Relaxed point defects in Ba4Li3CuAs4 (P63/mmc)

Each is one defect in a periodic cell, named by the atoms that it adds and removes. Nearby atoms may have rearranged, and its site needn't be the most stable one. Unless it was free, the lattice is the bulk crystal's, which may come from another functional.

One As vacancy (As23Ba24Cu6Li18, charge +1), relaxed in r2SCAN:
71
Lattice="9.0874 0 -8.9637 -4.5437 7.87 -8.9637 4.5437 7.87 8.9637" pbc="T T T"
Ba 4.538 7.872 -13.443
Li 4.529 5.221 -11.228
As 2.227 6.529 -11.203
As 6.864 6.526 -11.189
Li 2.245 9.178 -11.181
Li 6.828 9.186 -11.206
As 4.543 10.545 -11.217
Ba 2.259 3.937 -8.958
Ba 6.761 3.906 -9.015
Ba -0.001 7.854 -8.959
Ba 4.544 7.862 -8.964
Ba 2.281 11.806 -8.952
Ba 6.806 11.817 -8.952
As 6.782 1.377 -6.729
Cu 4.532 2.618 -6.722
Li 9.087 2.655 -6.717
As -0.001 5.241 -6.721
As 4.583 5.188 -6.717
Li 2.263 6.545 -6.724
Li 6.844 6.541 -6.723
Li -2.256 6.552 -6.721
As -2.244 9.24 -6.714
As 2.227 9.207 -6.724
As 6.879 9.178 -6.728
Cu -0.002 10.485 -6.721
Li 4.545 10.512 -6.722
Cu 9.077 10.496 -6.722
As 4.537 13.12 -6.723
As 9.085 13.066 -6.72
Li 6.799 14.427 -6.72
Ba -2.267 3.94 -4.492
Ba 2.257 3.934 -4.493
Ba 0.006 7.855 -4.492
Ba 4.548 7.869 -4.477
Ba 2.281 11.808 -4.484
Ba 6.802 11.813 -4.485
Ba 4.54 15.725 -4.487
Ba 6.766 3.898 -4.429
Ba 9.079 7.924 -4.43
Ba -2.221 11.779 -4.43
Li 2.296 1.305 -2.264
Cu 9.09 5.246 -2.267
As 6.862 6.527 -2.253
As 11.312 6.527 -2.255
Li 2.26 9.201 -2.257
As 4.542 2.621 -2.238
As -0.002 2.674 -2.226
Cu 0.003 5.246 -2.213
Li 4.542 5.229 -2.238
As 2.224 6.527 -2.224
Li 6.825 9.202 -2.215
Li 11.346 9.184 -2.241
As -0.001 10.489 -2.24
As 4.543 10.543 -2.237
As 9.086 10.488 -2.241
Li 0.014 13.093 -2.222
Cu 4.548 13.117 -2.24
As 2.317 14.399 -2.241
Ba 0.004 7.926 -0.051
Ba 0.004 0.001 -0.002
Ba 2.315 3.898 -0.049
Ba 4.534 7.868 0.004
Ba 9.079 7.854 0.015
Ba 2.277 11.811 0.005
As 4.501 5.189 2.236
Li 2.242 6.541 2.24
Li 6.826 6.54 2.246
As 2.2 9.174 2.247
As 6.855 9.206 2.242
Li 4.533 10.512 2.237
Ba 4.539 7.859 4.479

One As vacancy (As23Ba24Cu6Li18, charge +2, atomic moments summing to 0.2 μB), relaxed in r2SCAN:
71
Lattice="9.0874 0 -8.9637 -4.5437 7.87 -8.9637 4.5437 7.87 8.9637" pbc="T T T"
Ba 4.537 7.848 -13.414
Li 4.523 5.215 -11.222
As 2.224 6.527 -11.204
As 6.867 6.521 -11.161
Li 2.237 9.176 -11.187
Li 6.821 9.182 -11.205
As 4.54 10.552 -11.247
Ba 6.728 3.886 -9.039
Ba 0.002 7.847 -8.963
Ba 4.523 7.874 -8.994
Ba 2.291 11.808 -8.96
Ba 6.799 11.824 -8.96
As 6.773 1.382 -6.729
Li 9.087 2.472 -6.718
Cu 4.52 2.61 -6.722
As -0.002 5.243 -6.715
As 4.582 5.177 -6.717
Li 2.266 6.548 -6.727
Li -2.262 6.556 -6.724
Li 6.685 6.634 -6.724
As -2.235 9.244 -6.713
As 2.226 9.207 -6.724
As 6.887 9.183 -6.728
Cu 0.013 10.476 -6.72
Li 4.547 10.504 -6.719
Cu 9.079 10.513 -6.723
As 4.538 13.119 -6.728
As 9.086 13.065 -6.719
Li 6.803 14.429 -6.717
Ba -2.26 3.95 -4.484
Ba 2.249 3.938 -4.484
Ba 0.008 7.845 -4.484
Ba 2.288 11.808 -4.482
Ba 6.798 11.819 -4.481
Ba 4.539 15.718 -4.483
Ba 6.73 3.882 -4.404
Ba 4.527 7.88 -4.448
Ba 9.079 7.963 -4.406
Ba -2.187 11.759 -4.408
Li 2.305 1.303 -2.259
Cu 9.091 5.246 -2.299
As 6.87 6.526 -2.28
As 11.308 6.521 -2.284
Li 2.259 9.21 -2.252
As 4.542 2.624 -2.239
As 0.002 2.681 -2.198
Cu 0.005 5.246 -2.18
Li 4.543 5.238 -2.237
As 2.217 6.527 -2.197
Li 6.827 9.211 -2.22
Li 11.354 9.181 -2.241
As -0.003 10.488 -2.24
As 4.542 10.547 -2.237
As 9.089 10.487 -2.241
Li 0.021 13.087 -2.228
Cu 4.548 13.116 -2.24
As 2.32 14.396 -2.241
Ba 2.35 3.879 -0.071
Ba 0 7.966 -0.074
Ba 9.08 7.845 0.004
Ba 4.556 7.878 -0.025
Ba 2.281 11.82 0.002
Ba 6.796 11.809 0.002
Ba 0.002 15.717 -0.031
As 4.501 5.178 2.235
Li 6.82 6.544 2.247
Li 2.392 6.628 2.24
As 2.191 9.18 2.248
As 6.854 9.206 2.242
Li 4.533 10.506 2.236
Ba 4.559 7.87 4.509

One Ba vacancy (As24Ba23Cu6Li18, charge -2), relaxed in r2SCAN:
71
Lattice="9.0874 0 -8.9637 -4.5437 7.87 -8.9637 4.5437 7.87 8.9637" pbc="T T T"
Ba 4.543 7.869 -13.52
Li 4.557 5.212 -11.222
As 2.244 6.53 -11.175
As 6.858 6.542 -11.176
Li 2.238 9.193 -11.223
Li 6.844 9.207 -11.224
As 4.537 10.537 -11.176
Ba 2.27 3.939 -8.965
Ba 6.846 3.879 -8.972
Ba -0.063 7.871 -8.971
Ba 4.543 7.873 -8.983
Ba 6.847 11.862 -8.969
Li 9.093 2.458 -6.905
Li -2.421 6.642 -6.907
Li 6.954 14.517 -6.905
As 9.081 5.217 -6.76
As -0.027 5.269 -6.759
As 4.575 13.132 -6.759
Cu 4.532 2.631 -6.703
As 4.543 5.206 -6.728
Li 2.239 6.544 -6.748
Li 6.842 6.539 -6.749
As 2.236 9.208 -6.73
As 6.85 9.203 -6.728
Cu 0.009 10.5 -6.705
Li 4.544 10.532 -6.746
Cu 9.081 10.483 -6.706
As 6.711 1.382 -6.622
As -2.16 9.241 -6.619
As 9.08 12.995 -6.626
Ba -2.273 3.939 -4.488
Ba 2.286 3.91 -4.469
Ba 6.851 3.936 -4.503
Ba -0.014 7.845 -4.505
Ba 4.543 7.87 -4.485
Ba 9.104 7.896 -4.468
Ba 2.238 11.811 -4.466
Ba 6.802 11.838 -4.503
Ba 4.546 15.736 -4.487
As 11.249 6.502 -2.35
As 0.007 2.745 -2.345
Cu 9.08 5.242 -2.263
Cu 0.008 5.259 -2.263
Cu 4.557 13.112 -2.265
As 2.376 14.36 -2.346
As 4.515 2.61 -2.211
Li 4.544 5.211 -2.222
As 2.238 6.54 -2.241
As 6.854 6.535 -2.238
Li 2.247 9.204 -2.222
Li 6.85 9.198 -2.221
As 0.006 10.524 -2.206
As 4.547 10.537 -2.242
As 9.116 10.474 -2.208
Li 2.133 1.226 -2.061
Li 11.507 9.101 -2.065
Li -0.005 13.287 -2.06
Ba 2.24 3.882 0.006
Ba 6.818 3.937 -0.001
Ba 0 7.871 -0.001
Ba 4.544 7.868 0.015
Ba 9.153 7.864 0.007
Ba 2.245 11.866 0.006
As 4.552 5.206 2.207
As 2.231 9.2 2.208
As 6.845 9.212 2.205
Li 2.244 6.535 2.256
Li 6.851 6.549 2.253
Li 4.532 10.531 2.252
Ba 2.273 3.937 4.478
Ba 4.546 7.869 4.549

One Cu vacancy (As24Ba24Cu5Li18, charge -1), relaxed in r2SCAN:
71
Lattice="9.0874 0 -8.9637 -4.5437 7.87 -8.9637 4.5437 7.87 8.9637" pbc="T T T"
Ba 4.536 7.832 -13.453
Li 4.547 5.195 -11.207
As 2.214 6.491 -11.212
As 6.875 6.492 -11.201
Li 2.258 9.118 -11.208
Li 6.831 9.118 -11.21
As 4.545 10.317 -11.21
Ba 6.752 11.846 -9.074
Ba 4.546 7.836 -8.963
Ba 0.01 7.88 -8.963
Ba 6.824 3.928 -8.939
Ba 9.079 7.867 -8.942
Li 4.537 10.526 -6.777
As 4.542 13.12 -6.77
Li 6.791 14.415 -6.778
As 6.771 1.341 -6.724
Cu 4.56 2.61 -6.725
Li 9.087 2.654 -6.673
As -0.002 5.25 -6.726
As 4.553 5.181 -6.706
As 9.085 5.25 -6.682
Li -2.251 6.547 -6.728
Li 2.246 6.548 -6.725
Li 6.837 6.543 -6.677
As -2.221 9.227 -6.707
As 2.215 9.23 -6.746
As 6.856 9.209 -6.727
Cu -0.006 10.517 -6.729
Cu 9.061 10.481 -6.726
As 9.076 13.051 -6.747
Ba 2.285 3.942 -4.489
Ba -0.007 7.882 -4.489
Ba 4.515 7.895 -4.489
Ba 2.267 11.821 -4.515
Ba 6.807 11.804 -4.512
Ba 11.352 11.796 -4.49
Ba 6.877 3.973 -4.376
Ba 11.3 3.977 -4.378
Ba 9.087 7.798 -4.378
Li 2.322 1.341 -2.244
As 4.558 2.631 -2.245
As 0.03 2.708 -2.24
Cu 0.003 5.248 -2.243
Li 4.482 5.269 -2.245
As 2.185 6.541 -2.241
As 6.665 6.648 -2.243
As 11.513 6.647 -2.246
Li 2.229 9.211 -2.247
Li 6.768 9.229 -2.24
Li 11.409 9.226 -2.248
As -0.011 10.501 -2.245
As 9.089 10.479 -2.244
As 4.517 10.578 -2.247
Li 0.063 13.137 -2.241
Cu 4.546 13.119 -2.246
As 2.36 14.412 -2.247
Ba 6.877 3.977 -0.111
Ba 9.088 7.795 -0.108
Ba 0.026 0.021 -0.001
Ba 2.276 3.953 0.024
Ba 4.508 7.881 0.002
Ba 2.257 11.81 0.001
Ba 6.819 11.798 0
As 4.542 5.199 2.236
Li 6.839 6.547 2.185
As 6.875 9.211 2.221
Li 4.54 10.524 2.24
Li 2.243 6.549 2.29
As 2.206 9.21 2.257
Ba 4.575 7.88 4.475
Ba 9.1 7.862 4.45

One interstitial As atom (As25Ba24Cu6Li18, charge +1), relaxed in r2SCAN:
73
Lattice="9.0874 0 -8.9637 -4.5437 7.87 -8.9637 4.5437 7.87 8.9637" pbc="T T T"
Ba 6.796 3.976 -13.398
Ba 4.504 7.999 -13.415
Ba 6.687 11.722 -13.434
Li 4.522 5.254 -11.215
As 2.203 6.561 -11.218
As 6.838 6.561 -11.179
Li 2.209 9.216 -11.138
Li 6.813 9.2 -11.11
As 4.511 10.548 -11.067
Ba 0.016 7.855 -8.971
Ba 9.063 7.936 -8.95
Ba 6.77 3.95 -8.943
Ba 2.252 3.99 -8.929
Ba 4.504 7.854 -8.915
Ba 6.772 11.799 -8.909
Ba 8.881 15.402 -8.933
As -2.121 9.246 -6.923
As 6.523 1.339 -6.67
Cu 4.412 2.667 -6.669
As 4.51 5.208 -6.651
As -0.038 5.273 -6.685
As 9.046 5.359 -6.713
Li -2.28 6.563 -6.724
Li 2.209 6.567 -6.653
Li 6.773 6.55 -6.672
As 2.21 9.229 -6.689
As 6.842 9.224 -6.692
Cu 0.053 10.539 -6.71
Li 4.532 10.541 -6.701
Cu 9.057 10.509 -6.66
As 4.505 13.143 -6.674
As 8.901 2.693 -6.646
As 9.046 13.075 -6.64
Li 6.708 14.41 -6.548
Ba -0.033 7.888 -4.463
Ba 4.519 7.911 -4.459
Ba 4.445 0.017 -4.38
Ba 6.825 3.919 -4.415
Ba 2.237 3.96 -4.441
Ba 9.035 7.939 -4.399
Ba 2.276 11.809 -4.446
Ba 6.776 11.823 -4.423
Li -0.062 13.031 -2.355
Li 4.572 5.27 -2.334
As 11.258 6.51 -2.254
As 2.211 6.595 -2.264
As 4.522 2.672 -2.194
Cu -0.005 5.297 -2.18
Cu 9.054 5.254 -2.201
As 6.829 6.556 -2.203
Li 2.219 9.226 -2.242
Li 6.81 9.234 -2.186
Li 11.313 9.212 -2.174
As -0.045 10.491 -2.224
As 9.066 10.516 -2.199
As 4.516 10.567 -2.179
Cu 4.511 13.126 -2.2
As 2.249 14.397 -2.167
Li 2.27 1.357 -2.075
As 0.009 2.698 -2.148
Ba 2.497 4.253 0.017
Ba 9.009 7.87 0.028
Ba 4.529 7.952 0.042
Ba 2.232 11.801 0.031
Ba 6.813 3.966 0.053
Li 0.735 2.22 0.178
Li 6.809 6.574 2.301
As 2.18 9.215 2.301
As 6.786 9.236 2.27
Li 4.503 10.565 2.271
As 4.537 5.242 2.375
Li 2.245 6.589 2.411
Ba 4.529 7.91 4.545

One interstitial As atom (As25Ba24Cu6Li18, charge +3), loosely relaxed in r2SCAN:
73
Lattice="9.0874 0 -8.9637 -4.5437 7.87 -8.9637 4.5437 7.87 8.9637" pbc="T T T"
Ba 4.567 7.893 -13.541
As 4.54 10.549 -11.378
Li 2.257 9.198 -11.339
Li 6.842 9.213 -11.346
As 6.878 6.549 -11.247
As 2.249 6.554 -11.216
Li 4.617 5.231 -11.138
Ba 4.559 7.862 -9.163
Ba -0.009 7.863 -9.06
Ba 6.805 11.789 -9.132
Ba 6.845 3.916 -9.008
As 4.525 10.454 -7.199
As 9.104 13.084 -6.852
As 6.738 1.286 -6.768
Cu 4.531 2.601 -6.79
As 4.547 5.183 -6.83
As 0.039 5.287 -6.776
As 9.059 5.299 -6.779
Li 2.306 6.51 -6.822
Li 6.794 6.528 -6.821
Li -2.212 6.552 -6.811
As -2.162 9.229 -6.756
Cu -0.134 10.623 -6.786
Cu 9.127 10.571 -6.784
Li 6.821 14.358 -6.839
Li 9.083 2.682 -6.737
As 2.324 9.326 -6.563
As 6.82 9.29 -6.577
As 4.527 12.892 -6.541
Li 4.54 10.683 -4.793
Ba 6.798 3.919 -4.565
Ba 4.535 0.025 -4.487
Ba 2.281 3.916 -4.544
Ba -2.228 3.968 -4.523
Ba 11.318 4 -4.536
Ba 4.554 7.629 -4.478
Ba -0.015 7.84 -4.488
Ba 9.126 7.845 -4.478
Ba 1.945 11.976 -4.421
Ba 7.132 11.96 -4.427
Li 2.263 9.226 -2.391
Li 6.826 9.222 -2.401
As 4.547 10.572 -2.366
Li 2.285 1.343 -2.293
As 4.546 2.602 -2.291
As 0.002 2.683 -2.316
Cu 0.018 5.239 -2.29
Cu 9.073 5.25 -2.292
As 2.229 6.533 -2.288
As 6.857 6.521 -2.263
As 11.3 6.548 -2.254
Li 11.351 9.218 -2.289
As -0.025 10.508 -2.255
As 9.116 10.496 -2.267
Cu 4.555 13.12 -2.346
As 2.312 14.434 -2.261
Li 4.523 5.173 -2.218
Li -0.044 13.142 -2.144
Ba 6.784 3.917 -0.182
Ba 2.225 3.948 -0.075
Ba 0.023 7.879 -0.102
Ba 4.536 7.894 -0.081
Ba 9.072 7.934 -0.102
Ba 2.305 11.818 -0.064
Ba 0.006 0.045 -0.047
Ba 6.811 11.788 -0.049
As 4.527 5.231 2.105
Li 6.789 6.501 2.138
Li 2.213 6.573 2.144
As 2.167 9.226 2.198
As 6.874 9.156 2.198
Li 4.537 10.539 2.211
Ba 4.519 7.902 4.44

One interstitial As atom (As25Ba24Cu6Li18, charge -1), loosely relaxed in r2SCAN:
73
Lattice="9.0874 0 -8.9637 -4.5437 7.87 -8.9637 4.5437 7.87 8.9637" pbc="T T T"
Ba 4.443 7.914 -13.374
Li 4.518 5.226 -11.154
As 2.19 6.513 -11.17
As 6.813 6.546 -11.172
Li 6.813 9.2 -11.204
As 4.533 10.568 -11.194
Li 2.006 9.328 -11.145
Ba -4.467 7.905 -8.972
Ba 4.449 7.924 -8.971
Ba 6.764 3.937 -8.938
Ba 9.061 7.897 -8.947
Ba 6.827 11.794 -8.943
Ba -0.034 7.611 -8.836
Ba 2.491 11.91 -8.835
As 6.787 1.336 -6.777
As 4.519 5.207 -6.783
Li 6.798 6.585 -6.765
Cu -0.012 10.484 -6.822
Li 6.841 14.407 -6.754
Li 9.075 2.642 -6.684
As -0.081 5.199 -6.688
As 9.074 5.321 -6.682
Li 2.237 6.537 -6.695
As 6.85 9.199 -6.698
Cu 9.071 10.484 -6.696
As 4.611 13.078 -6.673
As 9.076 13.057 -6.7
Cu 4.527 2.613 -6.643
Li -2.322 6.541 -6.625
As -2.274 9.203 -6.61
As 2.237 9.175 -6.607
Li 4.565 10.463 -6.612
Ba 2.068 4.014 -4.568
Ba 6.968 4.041 -4.557
Ba 4.544 15.535 -4.553
Ba -0.039 7.894 -4.466
Ba -2.234 11.807 -4.463
Ba 2.249 11.761 -4.468
Ba 11.326 11.799 -4.455
Ba 4.542 7.756 -4.414
Ba 9.079 7.889 -4.445
Ba 6.823 11.766 -4.446
As 4.527 2.616 -3.334
Li 2.513 1.451 -2.191
As -0.005 2.699 -2.206
Li 4.539 4.942 -2.187
Cu -0.064 5.282 -2.225
Cu 9.145 5.275 -2.221
As 2.193 6.504 -2.221
As 6.877 6.504 -2.206
As 11.344 6.544 -2.22
Li 2.243 9.164 -2.242
Li 6.83 9.162 -2.193
Li 11.351 9.199 -2.207
As -0.005 10.487 -2.206
As 4.532 10.494 -2.218
As 9.083 10.485 -2.219
Cu 4.539 13.038 -2.224
Li 0.012 13.094 -2.234
As 2.336 14.378 -2.226
As 4.539 2.616 -0.937
Ba 4.538 7.765 -0.01
Ba 9.103 7.886 0.024
Ba 2.252 11.772 0.024
Ba 6.811 11.752 0.023
Ba 2.069 4.06 0.116
As 6.839 9.178 2.182
Li 4.501 10.464 2.199
Li 6.828 6.543 2.266
Li 2.268 6.591 2.338
As 2.213 9.201 2.27
As 4.55 5.223 2.36
Ba 4.631 7.921 4.544

One interstitial As atom (As25Ba24Cu6Li18, charge -3), relaxed in r2SCAN:
73
Lattice="9.0874 0 -8.9637 -4.5437 7.87 -8.9637 4.5437 7.87 8.9637" pbc="T T T"
Ba 6.785 3.932 -13.402
Ba 4.405 7.931 -13.361
As 2.179 6.501 -11.176
As 6.805 6.55 -11.174
Li 6.805 9.201 -11.218
Li 1.835 9.427 -11.175
As 4.536 10.583 -11.182
Li 4.514 5.228 -11.134
Ba 4.415 7.946 -8.988
Ba 9.06 7.88 -8.95
Ba 6.827 11.806 -8.95
Ba 6.75 3.927 -8.903
Ba -0.024 7.637 -8.823
Ba 2.463 11.904 -8.817
Cu -0.013 10.481 -7.09
As 6.831 1.306 -6.846
As 4.519 5.265 -6.841
Li 6.786 6.601 -6.774
Li 6.857 14.411 -6.777
Li 9.074 2.623 -6.695
As -0.097 5.194 -6.696
As 9.079 5.341 -6.695
Li 2.25 6.547 -6.694
As 6.86 9.209 -6.694
Cu 9.069 10.485 -6.694
As 9.077 13.047 -6.697
As 4.618 13.062 -6.697
Li -2.338 6.54 -6.608
Li 4.566 10.447 -6.614
As -2.31 9.172 -6.54
As 2.272 9.155 -6.545
Cu 4.528 2.616 -6.294
Ba 2.058 4.027 -4.565
Ba 7 4.048 -4.571
Ba 4.539 15.509 -4.565
Ba -0.035 7.917 -4.483
Ba 2.232 11.745 -4.482
Ba -2.223 11.799 -4.485
Ba 4.544 7.722 -4.401
Ba 9.097 7.875 -4.438
Ba 6.811 11.771 -4.435
As 4.533 2.616 -3.712
Li 2.246 9.159 -2.252
Li 0.02 13.098 -2.26
Li 2.691 1.551 -2.211
As -0.011 2.718 -2.207
Li 4.539 4.743 -2.213
Cu -0.065 5.281 -2.214
Cu 9.149 5.278 -2.215
As 2.178 6.498 -2.216
As 6.893 6.497 -2.209
As 11.354 6.549 -2.213
Li 6.829 9.155 -2.167
Li 11.358 9.202 -2.165
As -0.007 10.485 -2.195
As 4.536 10.483 -2.208
As 9.081 10.483 -2.23
Cu 4.545 13.04 -2.211
As 2.35 14.365 -2.219
As 4.532 2.613 -0.711
Ba 0.126 0.058 -0.026
Ba 4.525 7.721 -0.027
Ba 2.253 11.776 0.014
Ba 2.069 4.043 0.146
Ba 9.109 7.911 0.058
Ba 6.836 11.75 0.058
As 6.786 9.155 2.119
Li 4.493 10.446 2.182
Li 6.807 6.547 2.271
As 2.204 9.21 2.273
As 4.545 5.264 2.424
Li 2.278 6.605 2.357
Ba 4.656 7.947 4.568

One interstitial As atom (As25Ba24Cu6Li18, charge +2, atomic moments summing to 0.6 μB), loosely relaxed in r2SCAN:
73
Lattice="9.0874 0 -8.9637 -4.5437 7.87 -8.9637 4.5437 7.87 8.9637" pbc="T T T"
Ba 4.546 7.861 -13.513
As 2.247 6.504 -11.302
As 6.857 6.527 -11.257
Li 2.241 9.178 -11.321
Li 6.822 9.177 -11.295
As 4.524 10.532 -11.346
Li 4.598 5.248 -11.134
Ba -0.045 7.825 -9.111
Ba 6.84 3.936 -9.005
Ba 2.292 3.951 -9.007
Ba 4.544 7.965 -9.024
Ba 6.736 11.745 -9.047
As 9.125 13.05 -6.859
As 6.75 1.296 -6.783
Cu 4.546 2.617 -6.795
Li 9.073 2.653 -6.772
As 4.548 5.233 -6.815
As 0.02 5.262 -6.79
As 9.081 5.257 -6.779
Li -2.232 6.536 -6.81
Li 2.27 6.535 -6.775
Li 6.82 6.533 -6.781
As -2.222 9.199 -6.798
As 2.047 9.233 -6.8
As 7.049 9.188 -6.766
Cu -0.117 10.51 -6.849
Cu 9.184 10.483 -6.845
Li 6.84 14.354 -6.766
As 4.472 10.52 -6.715
As 4.512 13.086 -6.671
Ba 2.308 3.933 -4.556
Ba 6.777 3.944 -4.563
Ba 4.536 0.034 -4.506
Ba -2.198 3.938 -4.533
Ba 11.291 3.944 -4.541
Ba -0.06 7.808 -4.499
Ba 9.158 7.803 -4.488
Ba 4.559 7.948 -4.51
Ba 7.257 11.747 -4.503
Ba 1.827 11.765 -4.501
Li 4.54 11.804 -4.512
Cu 4.561 13.127 -2.351
As 2.301 14.365 -2.356
Li 2.288 1.321 -2.33
As 4.545 2.609 -2.306
As 0.011 2.663 -2.328
Cu 0.02 5.223 -2.312
Li 4.548 5.223 -2.313
Cu 9.071 5.238 -2.303
As 2.24 6.541 -2.336
As 6.865 6.537 -2.295
As 11.31 6.511 -2.261
Li 2.235 9.2 -2.295
Li 6.867 9.2 -2.282
Li 11.367 9.193 -2.271
As 4.56 10.578 -2.331
As -0.056 10.469 -2.238
As 9.149 10.472 -2.244
Li -0.061 13.083 -2.156
Ba 2.251 3.929 -0.111
Ba 6.824 3.908 -0.135
Ba 0.031 7.814 -0.119
Ba 4.557 7.86 -0.079
Ba 9.093 7.899 -0.081
Ba 2.303 11.811 -0.076
As 4.499 5.194 2.109
Li 2.23 6.54 2.14
Li 6.767 6.507 2.202
As 2.237 9.198 2.165
As 6.877 9.174 2.171
Li 4.571 10.518 2.182
Ba 4.53 7.868 4.44
Ba 4.543 7.876 8.907

One interstitial As atom (As25Ba24Cu6Li18, charge -2, atomic moments summing to 0.4 μB), relaxed in r2SCAN:
73
Lattice="9.0874 0 -8.9637 -4.5437 7.87 -8.9637 4.5437 7.87 8.9637" pbc="T T T"
Ba 6.785 3.934 -13.408
Ba 4.43 7.918 -13.374
As 2.19 6.508 -11.171
As 6.815 6.546 -11.172
Li 6.81 9.202 -11.206
Li 1.96 9.351 -11.174
As 4.534 10.569 -11.185
Li 4.518 5.225 -11.147
Ba -4.448 7.917 -8.975
Ba 4.431 7.925 -8.977
Ba 6.753 3.927 -8.91
Ba 9.063 7.879 -8.947
Ba 6.823 11.807 -8.943
Ba -0.026 7.657 -8.833
Ba 2.445 11.892 -8.828
Cu -0.014 10.48 -6.933
As 6.804 1.327 -6.802
As 4.52 5.227 -6.798
Li 6.795 6.588 -6.761
Li 6.846 14.411 -6.758
Li 9.077 2.636 -6.691
As -0.085 5.199 -6.696
As 9.079 5.327 -6.695
Li 2.242 6.541 -6.695
As 6.852 9.203 -6.694
Cu 9.07 10.485 -6.694
As 4.608 13.07 -6.693
As 9.077 13.052 -6.697
Li -2.323 6.542 -6.625
As -2.278 9.194 -6.585
As 2.243 9.17 -6.591
Li 4.56 10.461 -6.626
Cu 4.524 2.616 -6.454
Ba 2.078 4.018 -4.558
Ba 6.977 4.04 -4.559
Ba 4.543 15.528 -4.558
Ba -0.033 7.907 -4.477
Ba -2.228 11.802 -4.478
Ba 2.236 11.755 -4.48
Ba 4.537 7.742 -4.412
Ba 9.092 7.875 -4.442
Ba 6.811 11.78 -4.441
As 4.535 2.618 -3.504
Li 2.563 1.478 -2.212
As -0.01 2.703 -2.203
Li 4.536 4.89 -2.213
Cu -0.064 5.276 -2.213
Cu 9.139 5.275 -2.212
As 2.189 6.505 -2.218
As 6.88 6.505 -2.203
As 11.343 6.545 -2.213
Li 2.244 9.164 -2.241
Li 6.832 9.161 -2.18
Li 11.351 9.201 -2.184
As -0.006 10.486 -2.198
As 4.535 10.495 -2.21
As 9.082 10.484 -2.224
Cu 4.54 13.042 -2.212
Li 0.014 13.093 -2.241
As 2.338 14.372 -2.222
As 4.532 2.612 -0.92
Ba 4.534 7.742 -0.015
Ba 2.255 11.782 0.021
Ba 2.094 4.038 0.135
Ba 9.108 7.903 0.056
Ba 6.833 11.757 0.053
As 6.819 9.17 2.162
Li 4.502 10.459 2.199
Li 6.821 6.541 2.267
Li 2.272 6.593 2.336
As 2.21 9.206 2.274
As 4.548 5.232 2.378
Ba 4.638 7.922 4.552

One interstitial Ba atom (As24Ba25Cu6Li18, charge +2), loosely relaxed in r2SCAN:
73
Lattice="9.0874 0 -8.9637 -4.5437 7.87 -8.9637 4.5437 7.87 8.9637" pbc="T T T"
Ba 4.437 7.794 -13.484
Li 6.811 9.183 -11.409
Li 4.548 5.179 -11.28
As 2.245 6.456 -11.273
As 6.851 6.526 -11.298
As 4.501 10.459 -11.176
Li 2.225 9.155 -11.066
Ba -0.009 7.45 -9.15
Ba 6.86 11.801 -9.077
Ba 6.733 3.921 -9.023
Ba 4.593 7.789 -9.022
Ba -0.024 10.423 -7.537
Li 8.928 2.589 -6.851
Li 4.676 10.444 -6.898
As -0.011 5.196 -6.763
As 8.994 5.266 -6.829
Li -2.333 6.47 -6.761
Li 6.812 6.521 -6.771
As 6.907 9.189 -6.833
Cu 9.092 10.467 -6.836
As 9.065 12.999 -6.825
As 4.611 13.118 -6.818
Li 6.793 14.389 -6.785
As 6.705 1.321 -6.743
Cu 4.523 2.588 -6.726
As 4.548 5.122 -6.711
Li 2.307 6.463 -6.745
As -2.595 9.02 -6.727
As 2.562 9.008 -6.721
Cu -0.01 11.955 -4.663
Ba -0.015 7.795 -4.584
Ba 9.062 7.92 -4.557
Ba 6.908 11.737 -4.573
Ba 4.561 0.006 -4.493
Ba 2.243 3.898 -4.514
Ba 6.727 3.883 -4.492
Ba 10.807 3.954 -4.495
Ba 4.621 7.769 -4.514
Ba 2.815 11.758 -4.496
As -0.005 10.588 -2.695
Cu -0.087 5.269 -2.354
Li 2.263 9.174 -2.402
Li 0.004 13.147 -2.401
As -0.051 2.67 -2.292
Cu 9.075 5.423 -2.272
As 2.201 6.543 -2.318
As 6.856 6.528 -2.294
As 11.282 6.537 -2.305
Li 6.861 9.164 -2.251
Li 11.301 9.19 -2.283
As 9.082 10.475 -2.301
Cu 4.695 12.976 -2.266
As 2.33 14.347 -2.336
Li 4.513 5.193 -2.178
As 4.61 10.455 -2.167
Li 2.297 1.3 -2.148
As 4.53 2.606 -1.975
Ba 1.924 4.083 -0.179
Ba 7.108 4.09 -0.154
Ba 13.568 7.812 -0.05
Ba -0.041 7.875 -0.088
Ba 2.26 11.76 -0.078
Ba 4.528 7.856 0.011
Ba 9.087 7.915 -0.004
Ba 6.869 11.726 0.003
As 2.2 9.203 2.134
As 6.86 9.192 2.248
Li 4.526 10.491 2.172
Li 2.18 6.59 2.267
Li 6.874 6.572 2.32
As 4.519 5.466 2.4
Ba 2.253 11.771 4.4
Ba 4.539 7.932 4.512
